Monoclinic CdGe2O2Br2 from first principles

CdGe2O2Br2 was derived from CdSn2O2Br2 (C2/m; itself a constructed crystal) by replacing Sn by Ge.

r2SCAN+rVV10: meta-GGA DFT (our DFT code), gave the structure
HSE06: hybrid DFT (our DFT code), at the r2SCAN+rVV10 geometry
rVV10: plane-wave DFT (our DFT code), relaxed for itself

Computing times, on virtual CPUs of a shared AMD EPYC server
Method | k-points | One run
r2SCAN+rVV10 (our DFT code) | 7×7×7 | 61 s on 1 CPU
r2SCAN+rVV10 (VASP) | 7×7×7 | not given
rVV10 (our DFT code) | 7×7×7 | 57 s on 1 CPU
r2SCAN (VASP) | 7×7×7 | not given
HLE17 (VASP) | 7×7×7 | not given
HSE06 (our DFT code) | 4×4×4 | 59 s on 1 CPU
DD-RSH-CAM (VASP) | 4×4×4 | not given
One run is the wall time to compute the 7-atom cell from scratch, at fixed geometry with those k-points, plus any analysis of its bands, orbitals and charges, which differs between methods. One run of DD-RSH-CAM (VASP) leaves out the run for its permittivity.

A machine-learned potential finds that this structure, once disturbed, distorts and gains at least 12 meV per atom. The formation energy's elemental references include the Br2 molecule.

The crystal is monoclinic (C2/m). Its primitive cell in POSCAR format:
CdGe2O2Br2
1.0
0 -3.6205 0
-6.2302 1.8103 0.1972
-1.7267 1.8103 -6.3364
O Br Cd Ge
2 2 1 2
Direct
0.7924 0.6472 0.9375
0.2076 0.3528 0.0625
0.5759 0.8435 0.3084
0.4241 0.1565 0.6916
0 0 0
0.8159 0.4332 0.1986
0.1841 0.5668 0.8014

Property | Method and value
Band gap (eV) | r2SCAN+rVV10 gives 2.48, HSE06 gives 3.11, rVV10 gives 2.13
Formation energy (eV/atom) | r2SCAN+rVV10 gives −1.135, rVV10 gives −1.169
Volume per atom (Å³) | r2SCAN+rVV10 gives 20.59, rVV10 gives 21.23
Harmonic-mean electron mass (m_e) | r2SCAN+rVV10 gives 0.456, rVV10 gives 0.466

In r2SCAN+rVV10 the gap is indirect; the valence edge is mainly O p, Ge s and Br p; the conduction edge is mainly Ge p. HLE17 in the program VASP disagrees on the harmonic-mean electron mass, giving 0.599 m_e.

At 0 K, r2SCAN+rVV10 finds it unstable, with imaginary vibration at the zone centre (down to 98i cm⁻¹).